Relaxed point defects in KBa3MgTa3N8 (P21/c)

Each is one defect in a periodic cell, named by the atoms that it adds and removes. Nearby atoms may have rearranged, and its site needn't be the most stable one. Unless it was free, the lattice is the bulk crystal's, which may come from another functional.

One N vacancy (Ba24K8Mg8N63Ta24, charge +3), loosely relaxed in r2SCAN:
127
Lattice="11.8548 0 -0.0008 0 11.9948 0 -0.2337 0 16.4497" pbc="T T T"
N 9.378 3.917 0.259
N 11.354 8.77 0.531
N 5.44 8.613 0.641
Ba 4.398 10.985 0.684
Ba 10.289 11.197 0.747
Ta 7.275 8.841 1.045
Ba 4.578 6.088 1.074
Mg 7.582 3.515 1.206
Ta 1.254 8.929 1.196
N 7.525 10.838 1.197
Mg 1.816 3.628 1.334
Ba 10.141 6.473 1.326
N 1.605 10.903 1.339
N 0.676 5.149 1.833
N 7.672 1.725 2.211
N 1.661 1.85 2.181
N 6.652 4.915 2.31
Ba 4.808 2.76 2.541
N 7.78 7.867 2.691
Ta 7.252 11.97 2.788
Ta 1.298 0.114 2.872
Ba 10.574 2.97 2.872
N 1.326 8.027 2.967
N 5.305 11.955 3.09
N 11.222 0.16 3.16
Ta 1.471 6.117 3.308
K 3.974 8.995 3.438
Ta 7.484 6.111 3.501
N 3.354 5.603 3.619
K 10.174 9.054 3.569
N 9.267 5.372 3.914
N 8.312 11.398 4.359
N 2.375 11.715 4.47
Ta 4.293 0.141 4.778
Ta 10.129 0.073 4.797
K 7.483 3.018 4.788
K 1.832 2.977 4.902
N 0.488 5.806 4.971
N 6.342 6.308 5.084
N 4.523 2.021 5.233
Ta 4.39 6.106 5.298
N 9.97 1.903 5.444
Ta 10.424 5.93 5.428
Ba 6.977 9.036 5.538
Ba 1.061 8.74 5.754
N 10.113 7.682 6.022
N 3.87 7.778 5.988
N 10.951 10.932 6.043
N 5.018 11.03 6.113
N 4.175 4.874 6.806
Ba 7.37 0.335 6.976
Ta 4.568 2.915 7.016
N 10.116 4.81 7.004
Ba 1.314 0.135 7.079
Mg 10.043 9.446 7.098
Mg 4.104 9.529 7.13
Ta 10.407 2.833 7.153
Ba 7.35 5.234 7.469
N 0.38 2.682 7.59
Ba 1.468 5.07 7.56
N 6.319 2.81 7.703
N 8.223 9.881 7.876
N 2.35 9.804 8.148
N 3.398 2.159 8.318
N 9.383 2.09 8.588
N 11.262 9.194 8.754
N 5.368 9.278 8.771
Ba 4.206 6.933 8.862
Ba 10.211 6.781 8.97
Mg 1.609 2.429 9.253
Mg 7.558 2.532 9.349
Ta 7.175 9.139 9.289
Ta 1.152 9.078 9.446
Ba 4.393 11.788 9.384
N 7.491 7.168 9.467
Ba 10.173 11.627 9.488
N 1.508 7.111 9.634
N 0.712 0.918 10.267
N 6.637 1.058 10.442
N 1.673 4.166 10.393
N 7.468 4.293 10.425
Ba 4.7 3.194 10.638
Ba 10.641 2.966 10.88
Ta 7.133 6.039 11.019
N 7.585 10.092 10.996
Ta 1.239 5.851 11.113
N 1.197 9.983 11.235
N 11.138 5.742 11.403
N 5.195 6.148 11.375
K 3.838 8.933 11.62
Ta 1.434 11.87 11.648
Ta 7.435 11.896 11.692
K 10.052 9.007 11.751
N 3.343 0.322 11.942
N 9.261 0.589 12.139
N 8.247 6.545 12.605
N 2.274 6.232 12.767
K 1.857 2.94 12.885
K 7.425 2.968 12.871
Ta 4.184 5.804 13.024
Ta 10.048 5.902 13.009
N 0.451 0.229 13.346
N 6.335 11.772 13.327
N 4.482 3.901 13.417
Ta 4.388 11.85 13.561
Ta 10.379 0.145 13.687
Ba 6.816 8.982 13.688
N 9.901 4.058 13.79
Ba 0.942 9.288 13.939
N 10.845 7.1 14.217
N 3.918 10.149 14.238
N 10.061 10.403 14.321
N 4.873 6.844 14.439
N 4.135 1.09 15.083
Ba 7.234 5.666 15.129
Ta 4.347 3.061 15.198
N 10.073 1.366 15.294
Mg 9.909 8.567 15.29
Ba 1.203 5.982 15.353
Mg 4.013 8.415 15.377
Ta 10.324 3.27 15.451
Ba 7.209 0.9 15.733
Ba 1.51 0.879 15.838
N 8.071 8.126 16.046
N 5.959 3.33 16.137
N 2.815 3.676 16.231
N 2.206 8.189 16.328

One N vacancy (Ba24K8Mg8N63Ta24, charge +1), loosely relaxed in r2SCAN:
127
Lattice="11.8548 0 -0.0008 0 11.9948 0 -0.2337 0 16.4497" pbc="T T T"
N 9.412 3.92 0.326
N 11.34 8.784 0.538
N 5.44 8.589 0.649
Ba 4.343 10.965 0.663
Ba 10.268 11.201 0.749
Ta 7.275 8.819 1.05
Mg 1.573 3.569 1.128
Ba 4.544 6.07 1.128
Mg 7.595 3.51 1.211
Ta 1.249 8.932 1.184
N 7.507 10.816 1.202
Ba 10.237 6.389 1.301
N 1.581 10.916 1.324
N 0.734 5.123 2.032
N 7.639 1.7 2.199
N 1.761 1.847 2.191
N 6.661 4.905 2.334
Ba 4.703 2.746 2.454
N 7.783 7.858 2.704
Ba 10.591 2.999 2.802
Ta 7.235 11.952 2.783
Ta 1.326 0.13 2.861
N 1.354 8.059 2.972
N 5.284 11.942 3.087
N 11.242 0.224 3.15
Ta 1.525 6.163 3.402
K 3.996 8.998 3.433
Ta 7.518 6.1 3.504
K 10.19 9.032 3.534
N 3.42 5.659 3.688
N 9.319 5.375 3.905
N 8.322 11.377 4.342
N 2.387 11.672 4.472
K 7.436 3.014 4.737
Ta 4.287 0.15 4.779
Ta 10.131 0.086 4.77
K 1.839 3.042 4.808
N 0.528 5.91 5.081
N 6.402 6.296 5.112
N 4.476 2.039 5.229
Ta 4.45 6.128 5.338
Ta 10.439 5.952 5.441
N 9.917 1.886 5.483
Ba 7.01 9.021 5.532
Ba 1.079 8.772 5.75
N 10.065 7.696 6.027
N 3.936 7.812 6.01
N 10.963 10.932 6.004
N 5.046 11.061 6.119
N 4.214 4.886 6.846
Ba 1.319 0.15 7.04
Ba 7.394 0.352 6.962
Ta 4.564 2.915 7.02
N 10.13 4.819 7.01
Mg 10.049 9.472 7.086
Mg 4.132 9.56 7.133
Ta 10.402 2.836 7.162
Ba 7.372 5.222 7.486
N 0.38 2.66 7.577
Ba 1.492 5.041 7.565
N 6.328 2.794 7.681
N 8.235 9.905 7.883
N 2.367 9.825 8.139
N 3.393 2.177 8.337
N 9.386 2.105 8.607
N 11.278 9.219 8.734
N 5.37 9.307 8.793
Ba 4.218 6.96 8.865
Ba 10.208 6.807 8.955
Mg 1.589 2.423 9.268
Mg 7.548 2.529 9.349
Ta 7.182 9.157 9.292
Ta 1.168 9.087 9.43
Ba 4.387 11.804 9.395
N 7.492 7.183 9.47
Ba 10.177 11.643 9.504
N 1.518 7.115 9.596
N 0.695 0.924 10.295
N 6.624 1.06 10.43
N 1.653 4.166 10.404
N 7.458 4.295 10.411
Ba 4.683 3.196 10.667
Ba 10.627 2.994 10.924
Ta 7.13 6.04 11.018
N 7.583 10.092 11.003
Ta 1.237 5.869 11.094
N 1.22 9.965 11.225
N 5.185 6.128 11.35
N 11.142 5.801 11.364
K 3.845 8.93 11.662
K 10.055 8.979 11.734
Ta 1.425 11.854 11.663
Ta 7.426 11.904 11.687
N 3.328 0.317 11.96
N 9.254 0.583 12.1
N 8.226 6.527 12.608
N 2.278 6.257 12.743
K 1.774 2.959 12.949
K 7.437 2.987 12.891
Ta 4.185 5.811 13.015
Ta 10.061 5.909 12.993
N 6.328 11.806 13.32
N 0.428 0.144 13.352
N 4.444 3.911 13.421
Ta 4.382 11.858 13.578
Ta 10.338 0.071 13.668
N 9.979 4.073 13.708
Ba 6.847 8.994 13.711
Ba 0.927 9.228 13.968
N 10.852 7.098 14.215
N 3.959 10.144 14.246
N 10.005 10.317 14.255
N 4.894 6.865 14.406
N 4.116 1.092 15.102
Ta 4.347 3.074 15.219
Ba 7.252 5.656 15.158
N 9.993 1.206 15.269
Ba 1.192 5.891 15.304
Mg 9.907 8.537 15.303
Ta 10.177 3.144 15.39
Mg 4.01 8.396 15.386
Ba 7.196 0.89 15.749
Ba 1.434 0.961 15.817
N 8.064 8.106 16.048
N 5.98 3.322 16.132
N 2.897 3.74 16.295
N 2.193 8.204 16.311

One N vacancy (Ba24K8Mg8N63Ta24, charge -1), loosely relaxed in r2SCAN:
127
Lattice="11.8548 0 -0.0008 0 11.9948 0 -0.2337 0 16.4497" pbc="T T T"
N 3.226 3.825 0.036
N 9.433 3.961 0.28
N 5.397 8.704 0.638
N 11.289 8.877 0.588
Ba 4.378 11.148 0.702
Ba 10.4 11.412 0.76
Mg 1.531 3.362 1.108
Ba 4.524 6.123 1.128
Ta 1.253 8.945 1.093
Ta 7.231 8.866 1.102
Mg 7.618 3.515 1.164
Ba 10.325 6.352 1.245
N 7.57 10.849 1.226
N 1.631 10.903 1.307
N 0.761 4.974 2.093
N 7.802 1.734 2.222
N 6.703 4.967 2.249
N 2.065 1.789 2.356
Ba 4.652 2.829 2.539
Ba 10.555 2.962 2.744
Ta 7.326 0.004 2.803
N 1.472 7.969 2.817
N 7.576 7.957 2.834
Ta 1.431 0.097 2.869
N 5.377 0.052 3.133
N 11.361 0.228 3.289
Ta 1.56 6.105 3.374
K 4.073 8.975 3.379
K 10.076 9.087 3.422
Ta 7.513 6.122 3.489
N 3.446 5.562 3.708
N 9.362 5.497 3.835
N 2.466 11.418 4.434
N 8.375 11.396 4.381
K 7.435 3.023 4.745
Ta 4.303 0.093 4.784
Ta 10.172 0.134 4.841
K 1.756 3.09 4.782
N 0.539 6.011 5.064
N 6.439 6.137 5.139
N 4.277 1.962 5.348
Ta 4.476 6.056 5.344
Ta 10.453 6.04 5.4
N 9.926 1.962 5.466
Ba 1.091 8.889 5.562
Ba 7.03 8.96 5.569
N 4.018 7.77 5.961
N 10.074 7.786 5.997
N 5.099 11.017 6.114
N 10.969 11.055 6.169
N 4.167 4.852 6.873
Ba 1.431 0.241 6.961
Ba 7.382 0.298 7.004
N 10.162 4.885 6.967
Ta 4.523 2.885 7.088
Ta 10.413 2.895 7.142
Mg 4.13 9.505 7.083
Mg 10.075 9.512 7.143
Ba 1.46 5.11 7.533
Ba 7.412 5.156 7.527
N 0.391 2.701 7.585
N 6.332 2.773 7.627
N 2.3 9.818 7.93
N 8.23 9.847 7.958
N 3.418 2.148 8.466
N 9.366 2.203 8.579
N 5.321 9.22 8.772
N 11.256 9.247 8.845
Ba 4.243 6.85 8.889
Ba 10.181 6.866 8.947
Mg 1.577 2.455 9.301
Mg 7.508 2.501 9.339
Ta 1.222 9.09 9.333
Ta 7.121 9.11 9.332
Ba 4.283 11.7 9.444
N 1.536 7.112 9.528
N 7.466 7.14 9.534
Ba 10.253 11.745 9.452
N 0.678 0.955 10.335
N 6.569 0.971 10.292
N 1.574 4.194 10.438
N 7.464 4.229 10.46
Ba 4.662 3.062 10.837
Ba 10.593 3.072 10.916
Ta 1.213 5.932 11.072
Ta 7.121 5.97 11.078
N 1.583 9.995 11.053
N 7.362 10.025 11.078
N 5.174 6.022 11.38
N 11.127 5.967 11.379
Ta 7.362 11.9 11.631
K 4.065 8.921 11.682
K 9.868 8.94 11.693
Ta 1.462 11.843 11.651
N 3.311 0.495 12.006
N 9.207 0.549 11.969
N 2.25 6.39 12.704
N 8.206 6.42 12.677
K 1.654 2.944 12.964
K 7.572 2.953 12.98
Ta 4.129 5.841 13.038
Ta 10.083 5.902 13.054
N 0.319 11.785 13.24
N 6.297 0.01 13.281
N 4.229 3.951 13.514
Ta 4.354 11.948 13.605
Ta 10.219 11.932 13.59
N 10.196 4.045 13.673
Ba 0.93 9.021 13.765
Ba 6.867 9.123 13.836
N 4.029 10.188 14.204
N 9.629 10.243 14.17
N 10.809 7.088 14.321
N 4.856 6.908 14.408
N 10.034 1.178 15.105
N 4.04 1.113 15.165
Ba 7.215 5.688 15.19
Ta 4.307 3.083 15.301
Ba 1.223 5.763 15.32
Ta 10.269 3.127 15.414
Mg 3.973 8.475 15.375
Mg 9.851 8.585 15.375
Ba 1.237 0.761 15.661
Ba 7.271 0.891 15.715
N 6.021 3.3 16.075
N 2.09 8.202 16.134
N 8.033 8.058 16.165

One N vacancy (Ba24K8Mg8N63Ta24, charge +2, atomic moments summing to 0.4 μB), loosely relaxed in r2SCAN:
127
Lattice="11.8548 0 -0.0008 0 11.9948 0 -0.2337 0 16.4497" pbc="T T T"
N 9.401 3.924 0.281
N 11.341 8.788 0.536
N 5.444 8.598 0.644
Ba 4.367 10.967 0.68
Ba 10.279 11.199 0.747
Ta 7.278 8.829 1.048
Ba 4.574 6.085 1.12
Mg 7.6 3.508 1.199
Ta 1.248 8.932 1.188
N 7.517 10.825 1.201
Mg 1.776 3.616 1.305
Ba 10.202 6.439 1.309
N 1.592 10.917 1.324
N 0.695 5.121 1.969
N 7.651 1.709 2.203
N 1.77 1.841 2.202
N 6.676 4.907 2.314
Ba 4.792 2.74 2.504
N 7.787 7.855 2.694
Ba 10.589 3.004 2.84
Ta 7.248 11.955 2.787
Ta 1.329 0.12 2.869
N 1.342 8.046 2.968
N 11.246 0.216 3.147
N 5.301 11.939 3.1
Ta 1.497 6.146 3.369
K 3.978 8.998 3.438
Ta 7.512 6.1 3.502
K 10.191 9.036 3.553
N 3.388 5.63 3.657
N 9.307 5.367 3.909
N 8.329 11.375 4.343
N 2.388 11.667 4.475
Ta 4.292 0.14 4.786
Ta 10.139 0.082 4.772
K 7.465 3.018 4.763
K 1.835 3.004 4.868
N 0.516 5.88 5.05
N 6.375 6.286 5.094
N 4.493 2.029 5.23
Ta 4.424 6.116 5.318
Ta 10.433 5.944 5.44
N 9.941 1.89 5.467
Ba 6.999 9.018 5.531
Ba 1.073 8.754 5.758
N 10.069 7.688 6.029
N 3.915 7.799 5.996
N 10.965 10.926 6.005
N 5.042 11.052 6.127
N 4.197 4.883 6.831
Ba 7.393 0.348 6.962
Ta 4.564 2.916 7.017
N 10.126 4.814 7.011
Ba 1.313 0.135 7.061
Mg 4.123 9.549 7.131
Mg 10.045 9.464 7.085
Ta 10.402 2.832 7.16
Ba 7.363 5.231 7.481
N 0.377 2.662 7.584
Ba 1.481 5.048 7.571
N 6.322 2.799 7.69
N 8.229 9.903 7.875
N 2.363 9.81 8.145
N 3.387 2.176 8.326
N 9.378 2.092 8.595
N 11.271 9.214 8.734
N 5.367 9.301 8.786
Ba 4.206 6.962 8.861
Ba 10.208 6.798 8.959
Mg 1.591 2.424 9.265
Mg 7.549 2.532 9.347
Ta 7.178 9.155 9.286
Ta 1.157 9.086 9.438
Ba 4.394 11.808 9.388
N 7.491 7.183 9.463
Ba 10.173 11.634 9.495
N 1.503 7.114 9.61
N 0.695 0.926 10.293
N 6.626 1.068 10.442
N 1.658 4.167 10.402
N 7.462 4.303 10.409
Ba 4.689 3.212 10.637
Ba 10.618 2.987 10.899
Ta 7.128 6.047 11.012
N 7.579 10.099 10.994
Ta 1.233 5.864 11.102
N 1.199 9.97 11.233
N 5.184 6.132 11.349
N 11.137 5.782 11.383
K 3.842 8.94 11.646
K 10.05 8.988 11.736
Ta 1.42 11.858 11.662
Ta 7.425 11.904 11.689
N 3.326 0.312 11.952
N 9.259 0.581 12.105
N 8.229 6.555 12.599
N 2.276 6.248 12.75
K 1.823 2.938 12.903
K 7.392 2.975 12.874
Ta 4.185 5.81 13.014
Ta 10.04 5.905 12.993
N 6.323 11.792 13.321
N 0.431 0.176 13.361
N 4.455 3.91 13.418
Ta 4.377 11.857 13.571
Ta 10.345 0.091 13.669
N 9.886 4.053 13.707
Ba 6.835 8.992 13.705
Ba 0.931 9.236 13.965
N 10.834 7.068 14.236
N 3.934 10.152 14.249
N 10.016 10.342 14.272
N 4.886 6.864 14.412
N 4.115 1.097 15.096
Ba 7.238 5.665 15.135
Ta 4.357 3.074 15.211
N 9.984 1.267 15.263
Ba 1.22 5.931 15.334
Mg 9.907 8.545 15.3
Ta 10.207 3.186 15.376
Mg 4.006 8.405 15.384
Ba 7.196 0.877 15.74
Ba 1.47 0.965 15.84
N 5.994 3.318 16.115
N 8.068 8.109 16.051
N 2.886 3.729 16.283
N 2.192 8.199 16.317

One K vacancy (Ba24K7Mg8N64Ta24, charge -1), loosely relaxed in r2SCAN:
127
Lattice="11.8548 0 -0.0008 0 11.9948 0 -0.2337 0 16.4497" pbc="T T T"
N 3.414 3.894 0.214
N 9.326 3.803 0.264
N 5.39 8.736 0.574
N 11.357 8.699 0.599
Ba 10.297 11.09 0.693
Ba 4.338 11.168 0.655
Ba 10.519 6.145 1.138
Ta 1.328 8.826 1.062
Ta 7.195 8.884 1.11
Mg 1.652 3.522 1.168
Mg 7.547 3.536 1.174
N 1.637 10.812 1.249
N 7.519 10.87 1.238
Ba 4.343 6.284 1.266
N 1.854 1.726 2.187
N 6.638 5.018 2.199
N 7.671 1.762 2.256
N 0.735 4.87 2.355
Ba 4.678 2.898 2.614
Ba 10.583 2.864 2.628
Ta 1.37 0.014 2.794
Ta 7.256 0.012 2.82
N 1.663 7.874 2.772
N 7.42 8.013 2.88
N 5.315 0.031 3.147
N 11.275 0.101 3.113
Ta 7.487 6.147 3.442
K 10.016 8.952 3.425
K 4.146 9.055 3.445
Ta 1.577 6.074 3.522
N 9.367 5.559 3.744
N 3.423 5.435 3.862
N 8.352 11.405 4.366
N 2.402 11.493 4.419
Ta 4.252 0.127 4.797
Ta 10.183 0.067 4.757
K 1.661 2.961 4.753
K 7.558 3.093 4.755
N 6.465 6.075 5.122
N 0.497 6.173 5.165
N 4.26 2.002 5.344
N 10.037 1.901 5.405
Ta 4.515 6.032 5.413
Ta 10.39 6.053 5.386
Ba 1.082 8.924 5.58
Ba 6.994 8.926 5.609
N 4.074 7.769 5.99
N 9.903 7.752 6.021
N 5.031 11.046 6.131
N 10.977 10.953 6.054
Ba 7.412 0.338 6.913
N 10.092 4.827 6.892
Ba 1.392 0.22 7.041
N 4.253 4.876 6.98
Ta 4.534 2.887 7.111
Ta 10.411 2.856 7.115
Mg 4.111 9.516 7.12
Mg 10.024 9.496 7.13
Ba 1.496 5.1 7.506
N 0.384 2.717 7.573
Ba 7.396 5.147 7.558
N 6.333 2.717 7.666
N 2.267 9.798 7.948
N 8.205 9.953 7.945
N 3.392 2.139 8.443
N 9.356 2.135 8.536
N 11.206 9.236 8.821
N 5.323 9.26 8.787
Ba 10.223 6.773 8.944
Ba 4.214 6.89 8.94
Mg 1.558 2.469 9.277
Ta 1.162 9.097 9.345
Ta 7.13 9.161 9.319
Mg 7.517 2.533 9.389
Ba 4.426 11.804 9.401
N 1.432 7.113 9.484
N 7.507 7.201 9.497
Ba 10.199 11.72 9.49
N 0.702 0.914 10.26
N 1.693 4.233 10.361
N 7.718 4.321 10.42
N 6.564 1.12 10.495
Ba 10.682 3.011 11.03
Ba 4.326 3.079 10.987
Ta 1.247 5.933 11.043
Ta 7.205 6.013 11.035
N 7.368 10.101 11.05
N 1.462 9.997 11.094
N 5.249 5.929 11.294
N 11.172 5.864 11.422
Ta 1.474 11.873 11.634
K 9.882 8.948 11.673
K 4.035 9.061 11.672
Ta 7.376 11.936 11.714
N 3.359 0.408 11.968
N 9.247 0.508 12.051
N 2.366 6.579 12.55
N 8.227 6.584 12.646
K 7.377 3.028 12.907
Ta 10.038 5.874 13.035
Ta 4.207 5.967 12.953
N 0.377 11.907 13.277
N 6.341 11.932 13.384
N 9.891 4.028 13.628
N 4.181 4.141 13.63
Ta 10.304 11.931 13.631
Ta 4.379 11.964 13.617
Ba 0.935 9.036 13.79
Ba 6.905 9.124 13.846
N 4.999 7.109 14.219
N 9.882 10.193 14.234
N 3.947 10.256 14.26
N 10.845 6.931 14.365
Ba 1.366 5.517 14.956
N 4.076 1.173 15.136
N 10.054 1.116 15.189
Ba 7.19 5.731 15.228
Ta 4.344 3.154 15.331
Mg 3.984 8.481 15.321
Ta 10.236 3.113 15.358
Mg 9.92 8.444 15.363
Ba 1.331 1.031 15.614
Ba 7.284 0.952 15.774
N 6.104 3.297 15.972
N 0.126 3.355 16.021
N 2.142 8.035 16.11
N 8.08 8.124 16.205

One Ba vacancy (Ba23K8Mg8N64Ta24, charge -2), loosely relaxed in r2SCAN:
127
Lattice="11.8548 0 -0.0008 0 11.9948 0 -0.2337 0 16.4497" pbc="T T T"
N 3.45 3.785 0.195
N 9.31 3.761 0.232
N 11.359 8.795 0.513
N 5.383 8.695 0.634
Ba 4.32 11.122 0.623
Ba 10.276 11.149 0.727
Ba 10.739 6.104 0.855
Mg 1.68 3.507 1.138
Mg 7.534 3.514 1.134
Ba 4.216 6.236 1.137
Ta 1.304 8.906 1.08
Ta 7.198 8.877 1.112
N 7.488 10.873 1.221
N 1.633 10.878 1.292
N 6.647 5.083 2.066
N 1.911 1.766 2.254
N 7.598 1.764 2.259
N 0.781 4.882 2.318
Ba 4.698 2.881 2.562
Ba 10.592 2.946 2.598
Ta 7.219 0.001 2.808
Ta 1.376 0.069 2.836
N 1.541 7.908 2.797
N 7.516 8.027 2.88
N 11.27 0.191 3.099
N 5.28 11.97 3.143
Ta 7.521 6.141 3.36
K 10.122 8.849 3.356
K 4.102 9.037 3.403
Ta 1.562 6.09 3.512
N 9.373 5.485 3.724
N 3.43 5.503 3.821
N 8.342 11.386 4.332
N 2.38 11.516 4.475
Ta 10.169 0.045 4.729
K 7.564 3.103 4.744
Ta 4.243 0.135 4.806
K 1.71 2.989 4.76
N 6.476 6.064 5.036
N 0.501 6.094 5.175
N 4.305 2.022 5.308
Ta 10.386 5.996 5.365
Ta 4.538 6.051 5.369
N 9.972 1.834 5.475
Ba 7.018 8.929 5.528
Ba 1.092 8.87 5.617
N 9.898 7.699 5.989
N 4.123 7.791 5.969
N 10.986 10.886 5.975
N 5.038 11.08 6.153
Ba 7.423 0.337 6.897
N 10.066 4.788 6.886
N 4.285 4.89 6.941
Ba 1.338 0.165 7.052
Ta 10.405 2.825 7.141
Ta 4.564 2.901 7.076
Mg 4.149 9.523 7.113
Mg 10.019 9.454 7.074
Ba 1.526 5.033 7.517
Ba 7.377 5.188 7.527
N 0.389 2.674 7.568
N 6.366 2.735 7.626
N 8.215 9.931 7.894
N 2.312 9.76 7.988
N 3.415 2.179 8.42
N 9.39 2.111 8.591
N 11.224 9.19 8.734
N 5.343 9.255 8.795
Ba 10.241 6.725 8.926
Ba 4.199 6.918 8.921
Mg 1.579 2.419 9.281
Ta 1.154 9.043 9.336
Ta 7.162 9.15 9.29
Mg 7.534 2.522 9.363
Ba 4.42 11.805 9.367
N 1.422 7.059 9.454
N 7.55 7.196 9.503
Ba 10.181 11.662 9.491
N 0.729 0.827 10.227
N 6.569 1.093 10.438
N 1.649 4.183 10.382
N 7.567 4.295 10.392
Ba 4.434 3.115 10.926
Ta 1.242 5.908 11.044
Ta 7.168 6.006 11.031
N 7.467 10.101 10.998
Ba 10.757 2.948 11.057
N 1.345 9.894 11.118
N 5.217 6 11.298
N 11.177 5.916 11.459
K 9.932 8.876 11.641
Ta 1.45 11.774 11.63
K 3.964 9.03 11.666
Ta 7.406 11.934 11.666
N 3.354 0.244 11.916
N 9.265 0.539 12.014
N 2.368 6.58 12.52
N 8.205 6.472 12.659
K 7.415 3.035 12.928
Ta 4.186 5.94 12.973
Ta 10.033 5.823 13.068
N 0.364 11.895 13.273
N 6.37 11.924 13.324
N 9.977 3.957 13.604
N 4.254 4.082 13.55
Ta 4.409 11.913 13.566
Ta 10.283 11.895 13.596
Ba 6.897 9.095 13.778
Ba 0.909 8.792 13.85
N 9.795 10.159 14.138
N 4.085 10.204 14.25
N 4.984 7.051 14.264
N 10.742 6.869 14.46
K 1.384 5.23 14.795
N 4.069 1.121 15.075
N 10.003 1.047 15.167
Ta 4.35 3.101 15.274
Ba 7.162 5.734 15.288
Mg 4.024 8.468 15.333
Mg 9.855 8.491 15.337
Ta 10.23 3.033 15.357
Ba 1.337 0.98 15.606
Ba 7.255 0.895 15.741
N 6.107 3.226 15.926
N 0.079 3.225 16.104
N 2.185 8.193 16.169
N 8.039 8.153 16.162

One Mg vacancy (Ba24K8Mg7N64Ta24, charge -2), loosely relaxed in r2SCAN:
127
Lattice="11.8548 0 -0.0008 0 11.9948 0 -0.2337 0 16.4497" pbc="T T T"
N 9.411 3.882 0.369
N 5.423 8.621 0.644
N 11.3 8.777 0.598
Ba 4.218 10.962 0.621
Ba 10.346 11.227 0.768
Mg 7.58 3.46 1.129
Ba 4.517 6.048 1.102
Ta 7.251 8.835 1.051
N 7.537 10.806 1.192
Ba 10.131 6.377 1.277
Ta 1.218 8.886 1.258
N 1.554 10.847 1.394
N 0.795 5.466 1.901
N 7.283 1.673 2.105
Ba 11.374 3.163 2.23
N 6.722 4.982 2.206
N 2.01 1.638 2.389
Ba 4.544 2.759 2.43
N 7.737 7.944 2.758
Ta 7.123 11.922 2.752
Ta 1.378 11.993 2.989
N 11.295 0.363 3.125
N 1.37 8.185 3.13
N 5.211 11.707 3.17
Ta 1.542 6.265 3.4
K 4.025 8.963 3.376
Ta 7.501 6.147 3.467
K 10.191 9.021 3.544
N 3.459 5.753 3.679
N 9.3 5.472 3.899
N 8.335 11.496 4.272
K 7.723 3.037 4.481
Ta 10.157 0.146 4.714
N 2.367 11.486 4.666
Ta 4.246 0.093 4.843
K 1.786 3.007 4.871
N 0.533 5.799 5.042
N 6.394 6.309 5.09
N 4.416 2.011 5.228
Ta 4.451 6.162 5.342
Ta 10.46 5.936 5.428
Ba 6.94 9.097 5.467
N 9.909 1.838 5.63
Ba 1.097 8.801 5.784
N 10.958 10.896 5.884
N 10.173 7.686 6.051
N 3.971 7.849 6.052
N 5.078 11.118 6.227
N 4.207 4.887 6.831
Ba 7.456 0.435 6.878
Ta 4.549 2.91 6.997
N 10.088 4.825 7.01
Mg 10.045 9.485 7.04
Ba 1.219 0.13 7.135
Ta 10.387 2.856 7.237
Mg 4.125 9.605 7.169
Ba 7.343 5.201 7.442
Ba 1.502 5.039 7.574
N 0.367 2.689 7.652
N 6.305 2.773 7.693
N 8.206 9.918 7.786
N 2.38 9.841 8.228
N 3.356 2.208 8.314
N 9.375 2.135 8.695
N 11.26 9.271 8.709
N 5.36 9.33 8.825
Ba 10.22 6.808 8.943
Ba 4.193 7.005 8.864
Ta 7.191 9.168 9.229
Mg 1.579 2.426 9.32
Mg 7.517 2.546 9.377
N 7.487 7.193 9.396
Ba 4.419 11.862 9.376
Ta 1.125 9.096 9.462
N 1.458 7.115 9.582
Ba 10.125 11.627 9.55
N 0.681 0.895 10.303
N 1.717 4.174 10.448
N 7.397 4.331 10.397
N 6.605 1.098 10.486
Ba 4.645 3.289 10.637
N 7.668 10.119 10.899
Ba 10.613 2.952 11.019
Ta 7.111 6.091 10.982
Ta 1.242 5.882 11.111
N 5.177 6.228 11.346
N 1.109 9.931 11.27
N 11.156 5.772 11.388
K 3.797 8.975 11.635
Ta 1.388 11.824 11.698
Ta 7.428 11.885 11.682
K 10.057 8.963 11.773
N 3.319 0.201 11.919
N 9.248 0.541 12.106
N 8.24 6.622 12.523
N 2.271 6.374 12.727
K 7.334 2.95 12.881
Ta 4.163 5.861 13.005
Ta 10.027 5.895 13.001
K 1.722 2.965 13.068
N 4.402 3.946 13.311
N 6.306 11.668 13.277
N 0.433 0.217 13.375
N 9.728 4.083 13.637
Ta 4.36 11.79 13.561
Ta 10.346 0.028 13.69
Ba 6.824 8.931 13.714
Ba 0.938 9.07 14.038
N 3.94 10.084 14.246
N 10.807 6.996 14.31
N 10.034 10.254 14.251
N 4.915 6.854 14.418
N 4.172 1.057 15.048
Ta 4.504 3.053 15.106
Ba 7.298 5.629 15.116
N 9.824 1.132 15.214
Ta 10.118 3.116 15.343
Mg 9.902 8.517 15.342
Mg 3.995 8.361 15.404
Ba 7.16 0.76 15.715
Ba 1.218 5.57 15.655
N 6.238 3.263 15.828
N 0.036 3.273 15.87
Ba 1.554 1.311 16.078
N 8.046 8.095 16.065
N 3.261 3.751 16.319
N 2.205 8.212 16.394
